Relaxed structures from a DFT study of an interstitial O2 molecule in amorphous Ga2O3

They can include metastable forms and reference structures, such as a clean host or a free molecule. Learned potentials proposed many of the starting structures, and made any amorphous part.

A periodic cell (Ga72O110, net moment 2 μB), relaxed in r2SCAN:
182
Lattice="12.9124 0 0 0 12.9124 0 0 0 12.9124" pbc="T T T"
Ga 10.235 6.519 0.009
O 4.132 6.919 0.199
O 4.431 3.147 0.297
Ga 7.728 1.939 0.641
Ga 0.303 3.301 0.696
O 0.537 8.772 0.708
O 11.34 3.367 0.935
O 0.933 1.62 0.964
O 7.39 10.216 0.98
Ga 8.166 11.859 0.95
O 9.22 5.158 1.082
O 6.987 0.326 1.207
Ga 0.939 10.5 1.225
Ga 0.425 6.425 1.348
O 10.245 8.957 1.33
O 2.746 10.93 1.258
Ga 7.411 5.064 1.36
O 11.478 6.233 1.363
Ga 10.808 0.406 1.552
O 0.224 12.187 1.581
O 9.289 1.536 1.706
O 6.882 3.298 1.678
O 1.058 4.639 1.72
Ga 4.135 9.796 1.714
Ga 3.65 12.538 1.72
O 9.844 11.73 1.791
O 4.435 5.077 1.871
O 11.194 9.416 1.918
Ga 5.012 3.209 2.079
Ga 4.715 7.019 2.11
Ga 10.646 4.602 2.23
O 5.6 8.755 2.208
O 4.748 1.26 2.313
O 3.144 8.249 2.27
O 6.797 6.432 2.387
O 5.015 11.444 2.434
Ga 0.721 0.796 2.711
Ga 6.276 0.099 2.923
O 11.727 0.999 2.998
Ga 6.826 9.908 2.999
O 2.528 0.17 3.085
O 0.471 7.114 3.095
O 0.987 10.091 3.186
O 7.623 11.652 3.262
Ga 1.745 8.43 3.397
Ga 8.939 1.917 3.501
O 9.523 3.645 3.474
Ga 0.78 4.26 3.526
Ga 9.394 11.025 3.489
O 11.944 4.851 3.638
O 1.192 2.489 3.72
O 8.597 9.349 3.696
O 4.224 3.241 3.803
O 7.194 1.523 3.89
Ga 3.756 1.378 4.004
O 9.764 6.336 4.009
O 4.654 6.586 4.001
Ga 11.743 6.739 4.069
Ga 6.486 6.425 4.19
Ga 3.821 4.967 4.345
O 11.11 8.492 4.434
Ga 1.485 11.313 4.494
O 5.257 0.173 4.628
O 1.992 5.212 4.564
O 10.86 11.303 4.554
O 0.531 12.882 4.633
Ga 11.543 0.255 4.793
O 9.745 0.883 4.823
O 7.173 4.819 4.774
Ga 9.029 4.809 4.783
Ga 9.218 7.96 4.824
O 5.945 10.077 4.786
O 3.14 10.645 5.023
O 2.149 8.05 5.192
Ga 4.777 11.423 5.236
O 7.292 7.629 5.312
Ga 1.157 1.785 5.473
Ga 11.685 9.877 5.466
O 2.908 1.117 5.612
Ga 6.588 1.277 5.656
O 12.216 1.862 5.736
O 12.465 6.428 5.846
Ga 1.396 6.518 5.854
O 0.474 10.452 5.851
O 4.703 4.978 6.02
Ga 6.261 3.956 6.24
Ga 6.356 8.951 6.204
O 7.788 2.724 6.262
O 9.876 4.526 6.408
Ga 2.907 9.269 6.424
O 5.272 2.315 6.492
O 9.774 7.361 6.53
O 7.647 0.044 6.611
Ga 9.393 0.594 6.609
O 1.741 2.925 6.868
O 4.603 8.61 6.918
O 10.943 12.534 6.914
Ga 11.168 5.725 7.006
O 5.067 11.856 7.06
Ga 3.476 2.053 7.205
O 7.509 9.987 7.238
Ga 11.784 2.539 7.336
O 2.159 5.71 7.311
O 11.645 9.413 7.318
Ga 8.676 3.661 7.581
O 7.191 4.897 7.604
Ga 3.933 5.33 7.621
Ga 6.804 11.656 7.622
O 9.957 2.043 7.736
O 12.265 4.274 7.682
O 1.459 8.351 7.731
Ga 0.583 10.054 7.693
O 2.451 10.638 7.654
Ga 10.426 8.21 7.987
Ga 1.203 4.275 8.081
O 3.155 0.614 8.368
O 3.808 3.649 8.374
Ga 3.801 11.54 8.52
Ga 11.78 12.686 8.534
O 12.52 1.495 8.685
O 4.868 6.386 8.746
O 10.781 6.427 8.712
Ga 6.712 6.165 8.83
O 6.72 8.083 8.754
Ga 4.864 8.485 8.831
O 12.906 11.299 9.024
Ga 7.769 9.636 9.223
O 5.024 10.276 9.245
O 7.585 11.628 9.264
O 9.116 3.783 9.39
Ga 1.727 7.739 9.44
O 9.524 8.915 9.355
Ga 9.822 1.825 9.668
O 1.418 3.459 9.683
O 1.123 6.07 9.702
O 10.467 0.022 9.826
O 8.021 1.392 9.859
Ga 9.72 5.488 9.912
Ga 2.571 0.753 10.115
Ga 4.247 3.636 10.149
O 3.431 8.154 10.143
O 6.046 3.991 10.2
O 7.991 6.156 10.167
O 3.179 11.908 10.329
Ga 0.049 2.435 10.415
O 0.606 8.872 10.488
O 3.868 1.922 10.739
Ga 12.864 10.585 10.749
O 11.105 2.541 10.815
Ga 7.318 2.88 10.782
Ga 7.376 12.718 10.802
O 0.967 0.923 11.045
Ga 1.505 5.021 11.143
O 8.145 9.847 11.117
O 3.404 4.844 11.314
Ga 9.797 8.96 11.259
O 11.043 10.506 11.311
O 6.097 8.17 11.512
Ga 10.413 12.216 11.526
O 10.445 5.206 11.556
O 6.09 11.617 11.621
Ga 4.249 11.464 11.722
Ga 7.287 6.795 11.78
O 11.188 7.811 11.802
Ga 4.248 8.129 11.795
O 6.5 1.517 11.889
O 0.378 3.727 11.87
Ga 0.08 7.998 12.037
O 8.712 12.483 12.128
O 8.607 2.941 12.194
Ga 6.66 9.87 12.234
O 0.789 11.302 12.167
Ga 4.712 1.589 12.346
Ga 10.38 3.5 12.259
O 8.795 7.581 12.427
O 0.957 6.417 12.466
O 4.484 9.82 12.606
Ga 0.421 0.134 12.75
O 11.414 0.353 12.696
O 6.464 5.407 12.67
O 3.855 0.045 12.826
Ga 4.497 5.07 12.872

A periodic cell (Ga72O110, net moment 2 μB), relaxed in HSE06:
182
Lattice="12.9124 0 0 0 12.9124 0 0 0 12.9124" pbc="T T T"
O 4.143 6.925 0.188
O 4.453 3.147 0.281
Ga 7.74 1.945 0.663
Ga 0.287 3.306 0.689
O 0.537 8.803 0.705
O 11.329 3.387 0.923
O 0.904 1.627 0.958
O 7.393 10.219 0.981
Ga 8.172 11.855 0.961
O 9.212 5.171 1.081
O 7.014 0.331 1.217
Ga 0.953 10.512 1.228
Ga 7.404 5.077 1.348
O 10.225 8.954 1.339
O 2.755 10.938 1.282
O 11.466 6.232 1.358
Ga 0.409 6.401 1.359
Ga 10.806 0.398 1.557
O 0.238 12.191 1.578
O 9.301 1.538 1.722
O 6.886 3.311 1.673
O 1.039 4.626 1.732
Ga 4.138 9.795 1.713
Ga 3.668 12.543 1.718
O 4.448 5.077 1.84
O 9.842 11.73 1.81
O 11.165 9.401 1.916
Ga 5.015 3.218 2.063
Ga 4.715 7.015 2.101
Ga 10.633 4.611 2.226
O 5.598 8.759 2.219
O 4.783 1.272 2.309
O 3.153 8.248 2.277
O 6.787 6.43 2.389
O 5.025 11.451 2.433
Ga 0.729 0.796 2.701
Ga 6.286 0.107 2.925
O 2.546 0.236 3.044
O 11.733 0.979 2.998
Ga 6.819 9.917 3.003
O 0.463 7.113 3.092
O 0.998 10.08 3.189
O 7.624 11.651 3.262
Ga 1.747 8.418 3.391
Ga 8.953 1.918 3.516
O 9.52 3.651 3.479
Ga 0.763 4.258 3.535
Ga 9.386 11.027 3.504
O 11.934 4.865 3.632
O 1.157 2.491 3.731
O 8.589 9.358 3.712
O 4.207 3.251 3.778
O 7.213 1.515 3.902
Ga 3.772 1.389 3.99
O 9.758 6.344 4.012
O 4.646 6.559 3.989
Ga 11.736 6.746 4.076
Ga 6.475 6.424 4.187
Ga 3.808 4.957 4.36
O 11.102 8.492 4.447
Ga 1.467 11.28 4.513
O 5.263 0.18 4.623
O 1.979 5.209 4.57
O 10.848 11.302 4.573
O 0.548 12.862 4.609
Ga 11.553 0.244 4.78
O 9.76 0.885 4.835
O 7.17 4.832 4.787
Ga 9.023 4.818 4.78
Ga 9.207 7.961 4.826
O 5.936 10.096 4.783
O 3.135 10.653 5.03
O 2.137 8.05 5.199
Ga 4.768 11.439 5.236
O 7.272 7.638 5.301
Ga 1.169 1.758 5.462
Ga 11.668 9.872 5.484
O 2.922 1.116 5.595
Ga 6.595 1.277 5.661
O 12.235 1.804 5.759
O 12.46 6.427 5.849
Ga 1.391 6.515 5.859
O 0.456 10.445 5.862
O 4.689 4.967 6.028
Ga 6.258 3.96 6.245
Ga 6.348 8.967 6.189
O 7.777 2.731 6.268
O 9.864 4.532 6.402
Ga 2.906 9.272 6.428
O 5.273 2.316 6.484
O 9.758 7.37 6.526
O 7.648 0.048 6.622
Ga 9.399 0.573 6.614
O 1.752 2.891 6.859
O 4.604 8.625 6.914
O 10.93 12.51 6.942
Ga 11.172 5.704 7.001
O 5.067 11.872 7.053
Ga 3.487 2.036 7.198
O 7.495 9.99 7.238
Ga 11.777 2.511 7.334
O 2.143 5.691 7.314
O 11.65 9.397 7.326
Ga 8.674 3.662 7.574
O 12.27 4.247 7.639
O 7.186 4.896 7.608
Ga 3.922 5.321 7.63
O 2.445 10.652 7.642
Ga 6.796 11.656 7.625
O 9.955 2.03 7.731
Ga 0.583 10.053 7.699
O 1.48 8.368 7.75
Ga 1.203 4.232 8.043
Ga 10.428 8.195 7.981
O 3.159 0.612 8.374
O 3.797 3.641 8.378
Ga 3.793 11.552 8.509
Ga 11.774 12.679 8.548
O 12.507 1.49 8.696
O 4.876 6.393 8.716
O 10.772 6.41 8.695
Ga 6.715 6.192 8.8
O 6.716 8.101 8.772
Ga 4.869 8.509 8.823
O 12.901 11.291 9.028
Ga 7.784 9.642 9.218
O 5.018 10.298 9.217
O 9.529 8.903 9.346
O 7.582 11.624 9.263
O 9.134 3.779 9.369
Ga 1.747 7.767 9.462
Ga 9.826 1.827 9.665
O 1.385 3.493 9.674
O 1.131 6.12 9.741
O 10.471 0.027 9.841
O 8.033 1.384 9.875
Ga 9.708 5.481 9.9
Ga 2.572 0.742 10.122
O 7.98 6.152 10.147
O 3.462 8.163 10.142
Ga 4.238 3.624 10.152
O 6.034 3.949 10.219
O 3.192 11.91 10.33
Ga 0.047 2.445 10.418
O 0.632 8.888 10.516
O 3.853 1.917 10.746
O 11.102 2.544 10.819
Ga 7.3 2.844 10.8
Ga 12.874 10.59 10.757
Ga 7.385 12.705 10.809
O 0.97 0.939 11.044
Ga 1.503 5.036 11.141
O 8.168 9.845 11.108
Ga 9.817 8.957 11.244
O 3.401 4.835 11.312
O 11.053 10.507 11.302
O 10.423 5.205 11.546
O 6.112 8.187 11.532
Ga 10.414 12.209 11.53
O 6.098 11.596 11.613
Ga 4.259 11.461 11.721
Ga 7.295 6.802 11.761
O 11.201 7.814 11.804
Ga 4.265 8.143 11.799
O 6.498 1.482 11.89
O 0.388 3.735 11.869
Ga 0.092 8.003 12.052
O 8.716 12.459 12.133
O 8.598 2.932 12.2
Ga 6.693 9.873 12.23
O 0.795 11.326 12.161
Ga 4.715 1.585 12.341
Ga 10.367 3.503 12.252
O 8.809 7.577 12.399
O 0.953 6.421 12.494
O 4.467 9.825 12.61
Ga 0.414 0.142 12.749
O 11.408 0.337 12.707
O 6.471 5.426 12.658
O 3.877 0.038 12.827
Ga 4.507 5.076 12.854
Ga 10.239 6.517 12.907

A periodic cell (Ga72O110, charge -1, net moment 1 μB), relaxed in r2SCAN:
182
Lattice="12.9124 0 0 0 12.9124 0 0 0 12.9124" pbc="T T T"
Ga 10.255 6.549 0.01
O 4.119 6.934 0.237
O 4.441 3.191 0.314
Ga 7.781 1.938 0.639
Ga 0.312 3.333 0.67
O 0.429 8.854 0.757
O 0.959 1.658 0.925
O 11.358 3.408 0.921
O 7.434 10.235 0.957
Ga 8.234 11.874 1.014
O 9.239 5.18 1.078
O 7.017 0.336 1.174
Ga 0.432 6.449 1.345
Ga 0.914 10.555 1.263
O 2.724 10.987 1.271
Ga 7.434 5.085 1.36
O 11.486 6.277 1.371
Ga 10.907 0.322 1.561
O 0.184 12.248 1.574
O 9.343 1.474 1.693
O 6.929 3.314 1.671
O 1.083 4.665 1.688
Ga 4.136 9.864 1.725
Ga 3.665 12.592 1.676
O 9.937 11.657 1.771
O 4.447 5.102 1.937
Ga 5.071 3.212 2.081
Ga 4.742 7.082 2.115
Ga 10.659 4.626 2.231
O 5.615 8.805 2.177
O 4.821 1.288 2.288
O 3.163 8.308 2.276
O 6.822 6.475 2.362
O 5.011 11.497 2.399
Ga 0.762 0.855 2.69
Ga 6.309 0.091 2.897
Ga 6.936 9.879 2.919
O 2.568 0.299 3.006
O 11.769 1.083 2.977
O 0.522 7.116 3.087
O 1.003 10.121 3.197
O 7.683 11.648 3.159
Ga 1.757 8.464 3.398
Ga 9.002 1.888 3.48
O 9.543 3.636 3.459
Ga 0.816 4.296 3.5
O 8.681 9.281 3.502
Ga 9.482 11.007 3.545
O 11.976 4.87 3.61
O 1.216 2.533 3.712
O 4.294 3.254 3.802
O 7.249 1.5 3.871
Ga 3.804 1.404 3.981
O 9.789 6.33 3.994
O 4.711 6.668 4.006
Ga 11.772 6.763 4.046
Ga 3.887 5.014 4.247
Ga 6.549 6.494 4.17
O 11.158 11.344 4.301
O 11.168 8.506 4.385
O 2.056 5.241 4.51
O 0.614 0.011 4.606
O 5.291 0.185 4.613
Ga 1.444 11.288 4.562
Ga 11.605 0.255 4.727
O 5.977 10.117 4.747
O 9.781 0.841 4.811
Ga 9.05 4.804 4.77
O 7.195 4.88 4.758
Ga 9.296 8.001 4.791
O 3.143 10.655 5.022
O 2.151 8.078 5.194
Ga 4.783 11.442 5.226
O 7.353 7.7 5.294
Ga 1.191 1.797 5.452
Ga 11.599 9.921 5.509
O 2.952 1.145 5.588
Ga 6.62 1.317 5.637
O 8.882 10.961 5.573
O 12.242 1.851 5.719
O 12.501 6.403 5.81
Ga 1.423 6.513 5.806
O 0.425 10.479 5.893
O 4.709 5.003 5.972
O 7.803 2.788 6.187
Ga 6.274 4.003 6.216
Ga 6.318 8.97 6.152
O 9.635 10.05 6.163
O 9.902 4.506 6.39
O 5.302 2.348 6.478
O 9.867 7.309 6.503
Ga 2.918 9.275 6.453
Ga 9.421 0.515 6.59
O 7.627 0.148 6.709
O 1.766 2.936 6.842
O 4.607 8.593 6.927
O 10.984 12.497 6.906
Ga 11.161 5.76 6.973
O 5.061 11.867 7.06
Ga 3.511 2.075 7.179
Ga 11.762 2.553 7.293
O 2.142 5.71 7.285
O 11.773 9.282 7.388
O 7.279 9.928 7.391
Ga 8.683 3.66 7.554
O 7.194 4.9 7.619
Ga 3.919 5.333 7.564
O 2.443 10.699 7.621
Ga 6.802 11.686 7.637
O 9.948 2.022 7.702
O 12.26 4.281 7.654
Ga 0.6 10.043 7.712
O 1.572 8.38 7.765
Ga 1.192 4.271 8.039
Ga 10.431 8.204 7.99
O 3.177 0.656 8.354
O 3.833 3.662 8.35
Ga 3.793 11.558 8.515
Ga 11.808 12.707 8.523
O 12.517 1.529 8.659
O 4.822 6.345 8.744
O 10.784 6.413 8.716
Ga 4.872 8.472 8.851
Ga 6.648 6.034 8.964
O 6.679 7.993 8.952
O 0.02 11.328 9.026
O 9.493 8.888 9.348
Ga 7.719 9.592 9.254
O 4.947 10.269 9.299
O 7.577 11.64 9.28
O 9.124 3.784 9.37
Ga 1.759 7.766 9.478
Ga 9.833 1.839 9.642
O 1.433 3.495 9.657
O 1.118 6.113 9.709
O 10.483 0.044 9.809
O 8.032 1.419 9.871
Ga 9.732 5.489 9.911
Ga 2.595 0.818 10.095
Ga 4.253 3.705 10.127
O 6.073 4.067 10.169
O 8.003 6.112 10.245
O 3.462 8.124 10.19
O 3.172 11.966 10.313
Ga 0.056 2.478 10.382
O 0.643 8.916 10.518
O 3.891 1.99 10.727
Ga 12.881 10.627 10.747
O 11.116 2.571 10.792
Ga 7.339 2.923 10.775
Ga 7.398 12.733 10.805
O 0.985 0.978 11.018
Ga 1.513 5.074 11.139
O 8.15 9.864 11.115
Ga 9.807 8.992 11.246
O 3.413 4.879 11.328
O 11.052 10.533 11.281
Ga 10.421 12.243 11.514
O 10.47 5.233 11.558
O 6.111 8.202 11.636
O 6.091 11.647 11.619
Ga 4.252 11.486 11.682
O 0.384 3.777 11.846
Ga 7.316 6.837 11.828
O 11.191 7.854 11.813
Ga 4.259 8.161 11.842
O 6.507 1.581 11.883
Ga 0.076 8.072 12.07
O 8.727 12.495 12.134
O 8.629 2.969 12.193
Ga 10.403 3.522 12.248
Ga 6.678 9.918 12.243
O 0.804 11.35 12.163
Ga 4.725 1.638 12.337
O 0.976 6.49 12.475
O 8.82 7.634 12.48
O 4.449 9.868 12.612
Ga 0.437 0.18 12.716
O 11.434 0.381 12.667
O 6.461 5.433 12.687
O 3.863 0.089 12.785
Ga 4.495 5.098 12.909

A periodic cell (Ga72O110, charge -1, net moment 1 μB), relaxed in HSE06:
182
Lattice="12.9124 0 0 0 12.9124 0 0 0 12.9124" pbc="T T T"
O 4.633 3.151 0.23
O 4.149 6.919 0.2
Ga 0.266 3.334 0.672
O 0.384 8.892 0.757
O 0.904 1.656 0.924
Ga 7.923 2.008 0.851
O 11.318 3.433 0.909
O 7.462 10.243 0.971
Ga 8.245 11.899 1.024
O 7.06 0.417 1.14
O 9.226 5.187 1.077
Ga 0.884 10.565 1.29
Ga 7.423 5.14 1.355
O 11.467 6.278 1.367
Ga 0.41 6.418 1.361
O 2.68 11.008 1.423
Ga 11.006 0.215 1.605
O 0.12 12.252 1.597
O 6.975 3.371 1.741
O 1.043 4.641 1.712
Ga 4.093 9.846 1.701
Ga 3.678 12.59 1.685
O 9.428 1.434 1.793
O 4.495 5.072 1.834
O 9.946 11.62 1.776
Ga 5.094 3.231 2.048
Ga 4.73 7.06 2.079
Ga 10.641 4.642 2.235
O 5.579 8.818 2.175
O 4.863 1.317 2.285
O 3.142 8.273 2.262
O 6.804 6.51 2.369
O 5.045 11.514 2.363
Ga 0.767 0.876 2.703
Ga 6.326 0.119 2.876
Ga 6.905 9.907 2.896
O 2.589 0.408 2.953
O 11.783 1.071 3.019
O 0.505 7.106 3.087
O 7.694 11.67 3.115
O 0.957 10.082 3.22
Ga 1.749 8.442 3.392
O 9.545 3.64 3.474
Ga 0.788 4.302 3.526
O 8.645 9.29 3.516
Ga 9.478 10.987 3.537
Ga 9.076 1.874 3.566
O 11.955 4.888 3.617
O 1.186 2.547 3.739
O 4.278 3.284 3.77
O 7.305 1.482 3.885
Ga 3.832 1.437 3.965
O 9.77 6.338 3.982
O 4.678 6.606 3.965
Ga 11.759 6.775 4.052
Ga 6.513 6.5 4.17
Ga 3.854 4.991 4.325
O 11.152 11.338 4.308
O 11.142 8.509 4.384
O 2.027 5.239 4.547
O 5.309 0.206 4.594
Ga 1.432 11.248 4.563
O 0.655 12.9 4.587
O 5.976 10.156 4.728
Ga 11.637 0.229 4.752
Ga 9.03 4.819 4.763
O 7.18 4.903 4.771
Ga 9.271 7.997 4.778
O 9.826 0.835 4.88
O 3.148 10.663 5.002
O 2.147 8.079 5.2
Ga 4.777 11.474 5.207
O 7.314 7.708 5.292
Ga 1.221 1.771 5.451
Ga 11.595 9.912 5.508
O 2.985 1.153 5.572
Ga 6.643 1.322 5.637
O 8.899 10.982 5.567
O 12.29 1.78 5.761
O 12.493 6.428 5.816
Ga 1.414 6.529 5.84
O 0.412 10.476 5.897
O 4.7 5.002 6.01
Ga 6.32 9.018 6.129
O 7.8 2.806 6.19
Ga 6.279 4.013 6.229
O 9.63 10.093 6.164
O 9.893 4.519 6.369
Ga 2.921 9.292 6.44
O 5.313 2.354 6.467
O 9.846 7.316 6.488
Ga 9.435 0.474 6.637
O 7.63 0.16 6.735
O 1.795 2.911 6.84
O 4.616 8.633 6.909
Ga 11.159 5.748 6.958
O 5.046 11.902 7.036
O 10.998 12.467 6.951
Ga 3.533 2.065 7.179
Ga 11.76 2.532 7.289
O 2.138 5.7 7.309
O 11.782 9.275 7.373
O 7.278 9.971 7.372
Ga 8.701 3.662 7.545
O 12.271 4.265 7.585
O 7.204 4.906 7.624
Ga 3.917 5.326 7.612
O 2.431 10.722 7.583
O 9.962 2.007 7.689
Ga 0.599 10.047 7.71
Ga 6.765 11.711 7.651
O 1.591 8.402 7.78
Ga 1.189 4.233 8
Ga 10.45 8.193 7.964
O 3.172 0.656 8.36
O 3.831 3.65 8.372
Ga 3.763 11.592 8.487
Ga 11.83 12.706 8.554
O 12.5 1.547 8.683
O 4.874 6.378 8.704
O 10.794 6.414 8.691
Ga 4.874 8.532 8.829
Ga 6.702 6.16 8.859
O 6.686 8.073 8.949
O 0.043 11.322 9.042
Ga 7.769 9.639 9.229
O 9.222 3.805 9.311
O 9.523 8.898 9.313
O 4.918 10.32 9.252
O 7.532 11.646 9.296
Ga 1.784 7.805 9.497
Ga 9.869 1.85 9.635
O 1.372 3.553 9.652
O 10.513 0.047 9.827
O 1.119 6.183 9.771
O 8.108 1.41 9.86
Ga 9.731 5.495 9.884
Ga 2.544 0.782 10.095
Ga 4.239 3.654 10.154
O 7.997 6.142 10.185
O 3.507 8.128 10.162
O 6.044 3.95 10.252
O 3.156 11.956 10.308
Ga 0.04 2.506 10.403
O 0.691 8.944 10.563
O 3.723 2.003 10.784
O 11.103 2.573 10.835
Ga 7.26 2.761 10.806
Ga 0.007 10.644 10.774
Ga 7.334 12.711 10.84
O 0.932 0.972 11.002
Ga 1.517 5.089 11.145
O 8.225 9.858 11.088
Ga 9.87 8.988 11.208
O 3.412 4.865 11.325
O 11.087 10.534 11.276
Ga 10.402 12.228 11.513
O 6.358 1.31 11.594
O 10.399 5.22 11.556
O 6.071 11.503 11.639
O 6.123 8.243 11.664
Ga 4.234 11.424 11.668
Ga 7.332 6.857 11.78
O 11.216 7.828 11.786
Ga 4.261 8.17 11.837
O 0.403 3.786 11.86
Ga 0.094 8.071 12.085
O 8.708 12.435 12.127
O 8.555 2.887 12.241
Ga 6.8 9.89 12.24
O 0.827 11.378 12.194
Ga 4.694 1.562 12.291
Ga 10.33 3.517 12.253
O 8.836 7.638 12.444
O 0.979 6.496 12.517
O 4.223 9.834 12.623
Ga 0.407 0.194 12.709
O 11.412 0.347 12.683
O 6.503 5.47 12.663
O 3.852 0.026 12.788
Ga 4.554 5.086 12.846
Ga 10.253 6.549 12.908

A periodic cell (Ga72O110, charge -2), relaxed in r2SCAN:
182
Lattice="12.9124 0 0 0 12.9124 0 0 0 12.9124" pbc="T T T"
Ga 10.229 6.577 0.035
O 4.086 6.959 0.222
O 4.464 3.203 0.291
Ga 7.809 1.953 0.691
Ga 0.296 3.386 0.698
O 0.383 8.917 0.768
O 0.942 1.705 0.937
O 11.345 3.457 0.946
O 7.379 10.285 0.91
Ga 8.246 11.892 1.036
O 9.214 5.221 1.125
O 7.014 0.353 1.176
Ga 0.877 10.609 1.283
O 2.686 11.04 1.311
Ga 7.41 5.111 1.371
O 11.456 6.311 1.392
Ga 0.392 6.49 1.391
Ga 10.946 0.263 1.606
O 0.124 12.3 1.604
O 9.355 1.43 1.743
O 6.921 3.337 1.681
O 1.047 4.712 1.737
Ga 4.085 9.886 1.722
O 9.969 11.59 1.725
Ga 3.668 12.635 1.688
O 4.424 5.117 1.895
Ga 5.055 3.24 2.074
Ga 4.693 7.083 2.114
O 5.555 8.807 2.126
O 4.843 1.315 2.299
Ga 10.638 4.663 2.272
O 3.109 8.325 2.288
O 6.769 6.484 2.374
O 4.999 11.514 2.387
Ga 0.759 0.917 2.709
Ga 6.927 9.847 2.815
Ga 6.333 0.083 2.911
O 2.567 0.376 2.993
O 11.759 1.143 2.995
O 0.448 7.183 3.127
O 7.716 11.608 3.125
O 8.635 9.111 3.178
O 0.964 10.164 3.215
Ga 1.711 8.505 3.42
Ga 9.049 1.859 3.541
O 9.542 3.636 3.505
Ga 9.503 10.803 3.463
Ga 0.764 4.347 3.551
O 1.216 2.591 3.719
O 11.937 4.939 3.658
O 4.271 3.287 3.799
O 7.283 1.479 3.887
Ga 3.836 1.424 3.994
O 4.666 6.652 4.009
O 9.769 6.399 4.051
Ga 11.702 6.863 4.118
Ga 6.51 6.489 4.18
Ga 3.841 5.016 4.313
O 11.081 11.41 4.32
O 11.106 8.631 4.474
O 0.617 0.056 4.61
O 5.304 0.193 4.604
O 2.013 5.285 4.563
Ga 1.396 11.31 4.597
O 5.932 10.123 4.703
Ga 11.623 0.346 4.755
Ga 9.04 4.848 4.793
O 7.18 4.887 4.775
Ga 9.211 8.132 4.819
O 9.774 0.769 4.872
O 3.11 10.689 5.025
O 2.129 8.116 5.211
Ga 4.768 11.458 5.201
O 7.304 7.707 5.285
O 8.896 10.102 5.302
Ga 1.211 1.845 5.455
O 2.961 1.156 5.588
Ga 11.499 10.053 5.638
Ga 6.713 1.289 5.67
O 12.268 1.964 5.688
O 12.469 6.484 5.858
Ga 1.391 6.573 5.869
O 0.372 10.534 5.931
O 4.699 4.98 6.004
Ga 6.332 9.025 6.12
O 7.788 2.782 6.216
Ga 6.285 3.989 6.246
Ga 9.451 12.579 6.349
O 9.862 4.549 6.421
O 9.688 10.651 6.41
O 5.33 2.304 6.486
O 9.832 7.374 6.538
Ga 2.92 9.308 6.455
O 7.65 12.854 6.602
O 1.825 2.966 6.835
O 4.609 8.633 6.916
O 11.216 12.63 6.897
Ga 11.128 5.784 6.996
O 5.004 11.91 7.044
Ga 3.546 2.073 7.18
Ga 11.711 2.565 7.283
O 2.132 5.735 7.329
O 7.261 9.955 7.401
O 11.781 9.312 7.472
Ga 8.712 3.594 7.592
O 12.266 4.307 7.614
O 7.195 4.884 7.65
Ga 3.91 5.335 7.594
O 2.423 10.724 7.621
Ga 0.596 10.072 7.738
Ga 6.698 11.678 7.703
O 9.993 2.138 7.801
O 1.574 8.402 7.771
Ga 1.175 4.259 8.007
Ga 10.438 8.214 8.024
O 3.159 0.672 8.368
O 3.862 3.657 8.366
Ga 3.753 11.604 8.512
Ga 11.907 12.791 8.569
O 12.595 1.607 8.66
O 4.823 6.371 8.742
O 10.756 6.408 8.748
Ga 4.879 8.52 8.832
Ga 6.647 6.055 8.959
O 6.672 8.026 8.963
O 0.069 11.372 9.072
Ga 7.736 9.611 9.248
O 4.948 10.331 9.251
O 7.555 11.678 9.3
O 9.499 8.908 9.373
O 8.994 3.815 9.479
Ga 1.762 7.825 9.496
Ga 9.857 1.835 9.634
O 1.424 3.587 9.668
O 10.546 0.058 9.824
O 1.067 6.215 9.784
O 8.06 1.424 9.878
Ga 9.683 5.505 9.942
Ga 2.577 0.84 10.112
Ga 4.262 3.715 10.146
O 6.069 4.084 10.218
O 3.475 8.18 10.172
O 7.977 6.184 10.261
O 3.127 11.979 10.322
Ga 0.058 2.544 10.385
O 0.664 8.971 10.563
O 3.879 2 10.734
O 11.119 2.612 10.798
Ga 7.402 2.966 10.751
Ga 12.884 10.668 10.786
Ga 7.371 12.792 10.831
O 0.972 1.032 11.029
O 8.148 9.891 11.107
Ga 1.507 5.124 11.151
O 3.407 4.904 11.323
Ga 9.805 9.018 11.267
O 11.054 10.555 11.31
Ga 10.413 12.266 11.53
O 10.431 5.256 11.59
O 6.084 8.257 11.64
O 6.043 11.674 11.596
Ga 4.206 11.52 11.7
O 6.523 1.574 11.844
Ga 7.295 6.896 11.843
O 11.183 7.869 11.823
Ga 4.234 8.197 11.843
O 0.39 3.82 11.87
Ga 0.067 8.095 12.089
O 8.715 12.503 12.138
O 8.633 2.974 12.241
Ga 6.66 9.973 12.197
O 0.797 11.414 12.2
Ga 4.757 1.649 12.326
Ga 10.401 3.537 12.264
O 0.967 6.529 12.531
O 8.807 7.676 12.498
O 4.361 9.9 12.609
Ga 0.41 0.244 12.726
O 11.413 0.415 12.686
O 6.454 5.484 12.694
O 3.85 0.125 12.793
Ga 4.495 5.124 12.891
